Relaxed structures from a DFT study of Mo(cyclo[CCHCHCHCHCH])(C6H6) adsorbed on Mo(110)

They can include metastable forms and reference structures, such as a clean host or a free molecule. Learned potentials proposed many of the starting structures, and made any amorphous part.

A slab (C12H11Mo101), relaxed in rev-vdW-DF2 with the first 50 atoms held:
124
Lattice="13.6343 0 0 -4.5448 12.8545 0 0 0 25" pbc="T T F"
Mo 0 0 6
Mo 2.727 0 6
Mo 5.454 0 6
Mo 8.181 0 6
Mo 10.907 0 6
Mo -0.909 2.571 6
Mo 1.818 2.571 6
Mo 4.545 2.571 6
Mo 7.272 2.571 6
Mo 9.998 2.571 6
Mo -1.818 5.142 6
Mo 0.909 5.142 6
Mo 3.636 5.142 6
Mo 6.363 5.142 6
Mo 9.089 5.142 6
Mo -2.727 7.713 6
Mo 0 7.713 6
Mo 2.727 7.713 6
Mo 5.454 7.713 6
Mo 8.181 7.713 6
Mo -3.636 10.284 6
Mo -0.909 10.284 6
Mo 1.818 10.284 6
Mo 4.545 10.284 6
Mo 7.272 10.284 6
Mo 0.909 1.286 8.226
Mo 3.636 1.286 8.226
Mo 6.363 1.286 8.226
Mo 9.089 1.286 8.226
Mo 11.816 1.286 8.226
Mo 0 3.856 8.226
Mo 2.727 3.856 8.226
Mo 5.454 3.856 8.226
Mo 8.181 3.856 8.226
Mo 10.907 3.856 8.226
Mo -0.909 6.427 8.226
Mo 1.818 6.427 8.226
Mo 4.545 6.427 8.226
Mo 7.272 6.427 8.226
Mo 9.999 6.427 8.226
Mo -1.818 8.998 8.226
Mo 0.909 8.998 8.226
Mo 3.636 8.998 8.226
Mo 6.363 8.998 8.226
Mo 9.089 8.998 8.226
Mo -2.727 11.569 8.226
Mo 0 11.569 8.226
Mo 2.727 11.569 8.226
Mo 5.454 11.569 8.226
Mo 8.181 11.569 8.226
Mo 0.012 0.017 10.426
Mo 8.179 0.003 10.431
Mo 4.542 2.571 10.45
Mo 10.006 2.576 10.442
Mo 6.361 5.123 10.424
Mo 5.46 7.673 10.443
Mo -3.629 10.299 10.445
Mo 1.817 10.278 10.438
Mo 2.73 0.002 10.453
Mo 10.907 0.016 10.451
Mo 1.823 2.58 10.461
Mo 7.282 2.566 10.468
Mo 12.724 2.568 10.466
Mo 0.903 5.144 10.465
Mo 3.627 5.141 10.463
Mo 9.084 5.15 10.469
Mo 11.813 5.139 10.459
Mo -0.003 7.712 10.455
Mo 2.725 7.717 10.459
Mo 8.175 7.722 10.469
Mo 10.888 7.714 10.466
Mo -0.909 10.286 10.453
Mo 4.541 10.269 10.463
Mo 7.267 10.272 10.47
Mo 0.919 12.85 10.468
Mo 0.914 1.279 12.584
Mo 3.646 1.291 12.606
Mo 6.31 1.323 12.619
Mo 11.835 1.288 12.596
Mo 2.72 3.849 12.602
Mo 0 3.863 12.603
Mo 5.46 3.859 12.578
Mo 8.176 3.873 12.57
Mo 10.906 3.865 12.586
Mo -0.916 6.433 12.609
Mo 1.801 6.419 12.601
Mo 4.523 6.416 12.563
Mo 10.019 6.429 12.629
Mo -1.807 9.007 12.573
Mo 0.897 8.992 12.582
Mo 3.608 8.986 12.588
Mo -2.704 11.575 12.598
Mo -0.013 11.573 12.584
Mo 8.236 11.602 12.585
Mo 9.083 1.265 12.688
Mo 7.275 6.439 12.697
Mo 6.317 8.973 12.69
Mo 9.108 9.012 12.736
Mo 2.72 11.582 12.675
Mo 5.461 11.603 12.703
C 8.724 7.421 14.544
Mo 7.154 10.363 14.582
C 7.544 0.432 14.671
C 10.008 0.179 14.808
C 7.303 7.056 14.789
C 4.018 11.03 14.785
C 5.38 11.567 14.85
C 8.85 1.036 14.886
H 9.472 6.658 14.88
C 2.841 11.853 14.876
H 6.672 1.058 14.951
C 9.068 8.811 15.043
H 10.138 9.073 15.02
H 10.968 0.63 15.1
H 3.896 9.969 15.054
H 7.145 6.117 15.347
C 6.473 8.2 15.293
H 1.936 11.466 15.348
H 8.927 2.012 15.37
H 5.401 7.984 15.374
C 8.387 9.315 16.222
C 7.036 8.979 16.385
H 8.929 9.93 16.943
H 6.45 9.296 17.249

A slab (C12H11Mo101), relaxed in rev-vdW-DF2 with the first 50 atoms held:
124
Lattice="13.6343 0 0 -4.5448 12.8545 0 0 0 25" pbc="T T F"
Mo 0 0 6
Mo 2.727 0 6
Mo 5.454 0 6
Mo 8.181 0 6
Mo 10.907 0 6
Mo -0.909 2.571 6
Mo 1.818 2.571 6
Mo 4.545 2.571 6
Mo 7.272 2.571 6
Mo 9.998 2.571 6
Mo -1.818 5.142 6
Mo 0.909 5.142 6
Mo 3.636 5.142 6
Mo 6.363 5.142 6
Mo 9.089 5.142 6
Mo -2.727 7.713 6
Mo 0 7.713 6
Mo 2.727 7.713 6
Mo 5.454 7.713 6
Mo 8.181 7.713 6
Mo -3.636 10.284 6
Mo -0.909 10.284 6
Mo 1.818 10.284 6
Mo 4.545 10.284 6
Mo 7.272 10.284 6
Mo 0.909 1.286 8.226
Mo 3.636 1.286 8.226
Mo 6.363 1.286 8.226
Mo 9.089 1.286 8.226
Mo 11.816 1.286 8.226
Mo 0 3.856 8.226
Mo 2.727 3.856 8.226
Mo 5.454 3.856 8.226
Mo 8.181 3.856 8.226
Mo 10.907 3.856 8.226
Mo -0.909 6.427 8.226
Mo 1.818 6.427 8.226
Mo 4.545 6.427 8.226
Mo 7.272 6.427 8.226
Mo 9.999 6.427 8.226
Mo -1.818 8.998 8.226
Mo 0.909 8.998 8.226
Mo 3.636 8.998 8.226
Mo 6.363 8.998 8.226
Mo 9.089 8.998 8.226
Mo -2.727 11.569 8.226
Mo 0 11.569 8.226
Mo 2.727 11.569 8.226
Mo 5.454 11.569 8.226
Mo 8.181 11.569 8.226
Mo 1.819 2.564 10.44
Mo 3.637 5.141 10.437
Mo 9.102 5.15 10.436
Mo -0.003 7.715 10.445
Mo 5.461 7.716 10.44
Mo 0.908 12.841 10.439
Mo 0.004 0 10.458
Mo 2.732 0 10.468
Mo 8.18 0.008 10.464
Mo 10.902 0.004 10.457
Mo -0.905 2.574 10.456
Mo 4.53 2.562 10.459
Mo 7.267 2.575 10.468
Mo 9.991 2.569 10.463
Mo 0.919 5.137 10.467
Mo 11.815 5.141 10.454
Mo 6.367 5.159 10.459
Mo -2.726 7.719 10.459
Mo 2.735 7.706 10.466
Mo 8.182 7.709 10.468
Mo -3.637 10.285 10.464
Mo -0.913 10.282 10.459
Mo 1.819 10.287 10.453
Mo 4.543 10.28 10.457
Mo 7.273 10.281 10.458
Mo 6.343 1.23 12.639
Mo 0.903 1.278 12.581
Mo 3.639 1.266 12.593
Mo 11.813 1.288 12.577
Mo -0.008 3.853 12.584
Mo 8.231 3.902 12.633
Mo 10.937 3.864 12.589
Mo -0.905 6.429 12.599
Mo 7.29 6.434 12.594
Mo 10.007 6.432 12.586
Mo 1.758 6.471 12.614
Mo -1.817 9 12.606
Mo 0.909 8.995 12.599
Mo 3.636 9.009 12.583
Mo 6.368 9.009 12.581
Mo 9.094 9.012 12.601
Mo 2.728 11.543 12.592
Mo -2.737 11.561 12.602
Mo 0.001 11.562 12.589
Mo 5.45 11.572 12.579
Mo 8.176 11.573 12.606
Mo 9.07 1.298 12.687
Mo 5.473 3.84 12.714
Mo 2.726 3.862 12.678
Mo 4.541 6.429 12.674
C 2.975 5.616 14.634
Mo 7.133 2.701 14.68
C 4.007 3.377 14.822
C 5.354 3.944 14.824
C 5.432 5.403 14.818
H 9.732 0.821 14.875
C 2.823 4.187 14.877
H 2.089 6.24 14.893
C 4.269 6.243 14.876
H 3.912 2.322 15.116
H 6.393 5.85 15.11
H 4.323 7.226 15.348
C 8.956 1.407 15.415
H 10.129 3.247 15.427
H 1.918 3.805 15.355
H 3.02 12.588 15.56
C 7.752 0.772 15.834
C 9.204 2.769 15.754
C 8.282 3.47 16.582
C 6.836 1.48 16.663
H 8.472 4.512 16.841
H 5.912 0.999 16.984
C 7.12 2.813 17.052
H 6.398 3.363 17.657

A slab (C12H11Mo101), relaxed in rev-vdW-DF2 with the first 50 atoms held:
124
Lattice="13.6343 0 0 -4.5448 12.8545 0 0 0 25" pbc="T T F"
Mo 0 0 6
Mo 2.727 0 6
Mo 5.454 0 6
Mo 8.181 0 6
Mo 10.907 0 6
Mo -0.909 2.571 6
Mo 1.818 2.571 6
Mo 4.545 2.571 6
Mo 7.272 2.571 6
Mo 9.998 2.571 6
Mo -1.818 5.142 6
Mo 0.909 5.142 6
Mo 3.636 5.142 6
Mo 6.363 5.142 6
Mo 9.089 5.142 6
Mo -2.727 7.713 6
Mo 0 7.713 6
Mo 2.727 7.713 6
Mo 5.454 7.713 6
Mo 8.181 7.713 6
Mo -3.636 10.284 6
Mo -0.909 10.284 6
Mo 1.818 10.284 6
Mo 4.545 10.284 6
Mo 7.272 10.284 6
Mo 0.909 1.286 8.226
Mo 3.636 1.286 8.226
Mo 6.363 1.286 8.226
Mo 9.089 1.286 8.226
Mo 11.816 1.286 8.226
Mo 0 3.856 8.226
Mo 2.727 3.856 8.226
Mo 5.454 3.856 8.226
Mo 8.181 3.856 8.226
Mo 10.907 3.856 8.226
Mo -0.909 6.427 8.226
Mo 1.818 6.427 8.226
Mo 4.545 6.427 8.226
Mo 7.272 6.427 8.226
Mo 9.999 6.427 8.226
Mo -1.818 8.998 8.226
Mo 0.909 8.998 8.226
Mo 3.636 8.998 8.226
Mo 6.363 8.998 8.226
Mo 9.089 8.998 8.226
Mo -2.727 11.569 8.226
Mo 0 11.569 8.226
Mo 2.727 11.569 8.226
Mo 5.454 11.569 8.226
Mo 8.181 11.569 8.226
Mo 1.821 2.567 10.447
Mo 3.627 5.146 10.423
Mo 9.096 5.157 10.423
Mo 5.464 7.713 10.442
Mo 1.808 10.265 10.436
Mo 7.279 10.271 10.441
Mo 0.921 12.833 10.439
Mo 3.621 12.848 10.449
Mo 0.002 0.007 10.462
Mo 2.733 0.003 10.466
Mo 10.897 0.012 10.465
Mo -0.899 2.568 10.462
Mo 4.541 2.556 10.467
Mo 7.262 2.568 10.471
Mo 9.995 2.589 10.462
Mo -1.819 5.143 10.463
Mo 0.91 5.137 10.47
Mo 6.367 5.152 10.459
Mo -2.723 7.72 10.461
Mo -0.006 7.715 10.451
Mo 2.732 7.71 10.466
Mo 8.184 7.703 10.463
Mo -3.632 10.284 10.46
Mo -0.912 10.286 10.459
Mo 4.539 10.276 10.458
Mo 0.898 1.284 12.592
Mo 3.638 1.27 12.588
Mo 11.806 1.275 12.641
Mo -0.003 3.86 12.591
Mo 8.221 3.874 12.648
Mo 10.912 3.878 12.562
Mo -0.903 6.437 12.607
Mo 7.281 6.409 12.611
Mo 9.995 6.433 12.588
Mo 1.762 6.48 12.615
Mo -1.813 9.002 12.606
Mo 0.912 8.998 12.589
Mo 3.637 9.028 12.564
Mo 6.385 8.991 12.582
Mo 9.095 9 12.603
Mo 5.548 11.528 12.574
Mo -2.731 11.565 12.605
Mo -0.005 11.586 12.585
Mo 2.694 11.601 12.629
Mo 8.207 11.562 12.598
Mo 9.138 1.25 12.724
Mo 6.385 1.289 12.723
Mo 2.73 3.879 12.685
Mo 5.407 3.883 12.689
Mo 4.533 6.426 12.663
C 4.815 12.713 14.462
Mo 7.075 2.742 14.649
H 5.376 11.738 14.645
C 3.002 5.666 14.659
H 2.921 11.647 14.716
C 3.362 12.696 14.682
C 10.087 1.093 14.761
C 4.042 3.421 14.797
C 5.4 3.994 14.84
C 5.473 5.46 14.758
H 11.186 0.991 14.92
C 2.854 4.233 14.878
H 2.124 6.287 14.938
C 4.301 6.29 14.863
H 6.431 5.921 15.046
H 3.942 2.372 15.107
H 4.368 7.276 15.326
H 1.964 3.848 15.38
C 9.396 2.071 15.601
C 7.359 0.705 15.727
H 9.957 2.946 15.937
H 6.445 0.397 16.24
C 8.214 1.696 16.289
H 7.897 2.257 17.174

A slab (C12H11Mo101), relaxed in rev-vdW-DF2 with the first 50 atoms held:
124
Lattice="13.6343 0 0 -4.5448 12.8545 0 0 0 25" pbc="T T F"
Mo 0 0 6
Mo 2.727 0 6
Mo 5.454 0 6
Mo 8.181 0 6
Mo 10.907 0 6
Mo -0.909 2.571 6
Mo 1.818 2.571 6
Mo 4.545 2.571 6
Mo 7.272 2.571 6
Mo 9.998 2.571 6
Mo -1.818 5.142 6
Mo 0.909 5.142 6
Mo 3.636 5.142 6
Mo 6.363 5.142 6
Mo 9.089 5.142 6
Mo -2.727 7.713 6
Mo 0 7.713 6
Mo 2.727 7.713 6
Mo 5.454 7.713 6
Mo 8.181 7.713 6
Mo -3.636 10.284 6
Mo -0.909 10.284 6
Mo 1.818 10.284 6
Mo 4.545 10.284 6
Mo 7.272 10.284 6
Mo 0.909 1.286 8.226
Mo 3.636 1.286 8.226
Mo 6.363 1.286 8.226
Mo 9.089 1.286 8.226
Mo 11.816 1.286 8.226
Mo 0 3.856 8.226
Mo 2.727 3.856 8.226
Mo 5.454 3.856 8.226
Mo 8.181 3.856 8.226
Mo 10.907 3.856 8.226
Mo -0.909 6.427 8.226
Mo 1.818 6.427 8.226
Mo 4.545 6.427 8.226
Mo 7.272 6.427 8.226
Mo 9.999 6.427 8.226
Mo -1.818 8.998 8.226
Mo 0.909 8.998 8.226
Mo 3.636 8.998 8.226
Mo 6.363 8.998 8.226
Mo 9.089 8.998 8.226
Mo -2.727 11.569 8.226
Mo 0 11.569 8.226
Mo 2.727 11.569 8.226
Mo 5.454 11.569 8.226
Mo 8.181 11.569 8.226
Mo 6.35 5.172 10.431
Mo 5.45 7.725 10.44
Mo 1.819 10.278 10.445
Mo -1.833 12.847 10.422
Mo 5.437 0 10.458
Mo 8.168 0.006 10.466
Mo 10.907 0.007 10.457
Mo 13.626 0.003 10.458
Mo -0.906 2.581 10.467
Mo 1.82 2.554 10.457
Mo 4.553 2.578 10.472
Mo 7.275 2.582 10.45
Mo 10.007 2.564 10.45
Mo 0.918 5.124 10.46
Mo 3.635 5.139 10.469
Mo 9.086 5.142 10.458
Mo 11.808 5.143 10.456
Mo -2.727 7.718 10.455
Mo 0.013 7.707 10.466
Mo 2.74 7.706 10.462
Mo 8.181 7.718 10.459
Mo -0.912 10.287 10.457
Mo 4.535 10.28 10.456
Mo 7.267 10.282 10.46
Mo 9.99 10.281 10.458
Mo 3.595 1.241 12.639
Mo 0.886 1.275 12.588
Mo 9.091 1.261 12.645
Mo 11.806 1.284 12.605
Mo -0.023 3.878 12.6
Mo 5.53 3.879 12.636
Mo 8.19 3.899 12.551
Mo 10.914 3.864 12.593
Mo -0.951 6.45 12.585
Mo 10.005 6.449 12.61
Mo 7.283 6.452 12.563
Mo -1.837 8.995 12.608
Mo 0.884 9.015 12.571
Mo 3.626 9.014 12.588
Mo 6.359 9.002 12.585
Mo 9.096 9.004 12.604
Mo -2.747 11.571 12.575
Mo -0.046 11.575 12.577
Mo 2.752 11.557 12.615
Mo 5.464 11.571 12.589
Mo 8.166 11.565 12.609
Mo 6.415 1.239 12.736
Mo 2.692 3.837 12.714
Mo 4.516 6.423 12.692
Mo 1.774 6.47 12.737
C 4.265 4.644 14.45
C 6.735 0.004 14.578
C 7.587 1.203 14.624
Mo 4.625 2.522 14.638
H 2.733 11.873 14.732
H 8.687 1.013 14.796
C 2.985 4.008 14.826
C 1.796 4.831 14.792
C 4.48 6.02 14.883
C 1.97 6.278 14.939
C 3.304 6.831 14.975
C 5.418 0.121 15.228
H 0.852 4.41 15.169
H 0.205 12.104 15.164
C 6.992 2.355 15.331
H 7.573 3.284 15.331
H 5.426 6.373 15.301
H 3.404 7.863 15.331
H 1.163 6.85 15.401
H 2.956 3.146 15.605
C 5.19 1.035 16.289
C 6.042 2.178 16.376
H 4.39 0.861 17.01
H 5.933 2.917 17.172

A slab (C12H11Mo101), relaxed in rev-vdW-DF2 with the first 50 atoms held:
124
Lattice="13.6343 0 0 -4.5448 12.8545 0 0 0 25" pbc="T T F"
Mo 0 0 6
Mo 2.727 0 6
Mo 5.454 0 6
Mo 8.181 0 6
Mo 10.907 0 6
Mo -0.909 2.571 6
Mo 1.818 2.571 6
Mo 4.545 2.571 6
Mo 7.272 2.571 6
Mo 9.998 2.571 6
Mo -1.818 5.142 6
Mo 0.909 5.142 6
Mo 3.636 5.142 6
Mo 6.363 5.142 6
Mo 9.089 5.142 6
Mo -2.727 7.713 6
Mo 0 7.713 6
Mo 2.727 7.713 6
Mo 5.454 7.713 6
Mo 8.181 7.713 6
Mo -3.636 10.284 6
Mo -0.909 10.284 6
Mo 1.818 10.284 6
Mo 4.545 10.284 6
Mo 7.272 10.284 6
Mo 0.909 1.286 8.226
Mo 3.636 1.286 8.226
Mo 6.363 1.286 8.226
Mo 9.089 1.286 8.226
Mo 11.816 1.286 8.226
Mo 0 3.856 8.226
Mo 2.727 3.856 8.226
Mo 5.454 3.856 8.226
Mo 8.181 3.856 8.226
Mo 10.907 3.856 8.226
Mo -0.909 6.427 8.226
Mo 1.818 6.427 8.226
Mo 4.545 6.427 8.226
Mo 7.272 6.427 8.226
Mo 9.999 6.427 8.226
Mo -1.818 8.998 8.226
Mo 0.909 8.998 8.226
Mo 3.636 8.998 8.226
Mo 6.363 8.998 8.226
Mo 9.089 8.998 8.226
Mo -2.727 11.569 8.226
Mo 0 11.569 8.226
Mo 2.727 11.569 8.226
Mo 5.454 11.569 8.226
Mo 8.181 11.569 8.226
Mo 0.014 0.017 10.426
Mo 8.179 0 10.432
Mo 10.008 2.572 10.44
Mo 6.36 5.127 10.43
Mo 5.459 7.674 10.428
Mo 1.819 10.277 10.446
Mo 10.911 0.015 10.455
Mo -0.906 2.566 10.459
Mo 1.824 2.576 10.46
Mo 4.543 2.571 10.45
Mo 7.286 2.563 10.478
Mo 0.908 5.138 10.455
Mo 3.627 5.136 10.46
Mo 9.07 5.142 10.454
Mo 11.798 5.152 10.468
Mo -2.732 7.731 10.451
Mo 0.006 7.712 10.458
Mo 2.73 7.714 10.462
Mo 8.182 7.713 10.475
Mo -3.637 10.287 10.457
Mo -0.905 10.28 10.471
Mo 4.539 10.268 10.458
Mo 7.271 10.283 10.455
Mo 0.916 12.849 10.472
Mo -1.814 12.852 10.455
Mo 0.911 1.281 12.587
Mo 3.641 1.286 12.607
Mo 6.308 1.325 12.62
Mo 11.839 1.264 12.602
Mo 2.718 3.848 12.606
Mo 5.446 3.847 12.576
Mo 10.931 3.847 12.561
Mo 0.015 3.85 12.604
Mo 8.203 3.863 12.579
Mo -0.863 6.403 12.582
Mo 1.816 6.41 12.605
Mo 4.537 6.421 12.57
Mo -1.81 8.978 12.611
Mo 0.901 8.992 12.588
Mo 3.622 8.976 12.59
Mo 6.347 8.964 12.647
Mo -2.713 11.582 12.589
Mo -0.006 11.566 12.593
Mo 8.218 11.58 12.615
Mo 9.085 1.277 12.677
Mo 7.269 6.423 12.687
Mo 10.002 6.426 12.725
Mo 9.127 9.034 12.72
Mo 2.738 11.58 12.679
Mo 5.454 11.578 12.7
Mo 7.087 10.261 14.543
C 7.585 0.482 14.658
C 10.043 7.973 14.692
C 10.052 0.225 14.77
C 8.55 5.981 14.826
C 4.051 11.079 14.806
C 5.418 11.616 14.836
H 6.714 1.112 14.939
C 8.894 1.084 14.869
C 9.891 6.525 14.889
C 7.379 6.83 14.928
C 2.875 11.905 14.876
H -2.608 8.367 15.003
H 11.018 0.672 15.055
H 8.437 4.928 15.121
C 8.902 8.843 15.078
H 3.928 10.025 15.097
H 6.487 6.357 15.35
C 7.586 8.244 15.288
H 8.979 2.052 15.367
H 10.676 5.964 15.401
H 1.973 11.529 15.364
H 9.214 9.665 15.744
H 7.043 8.544 16.217
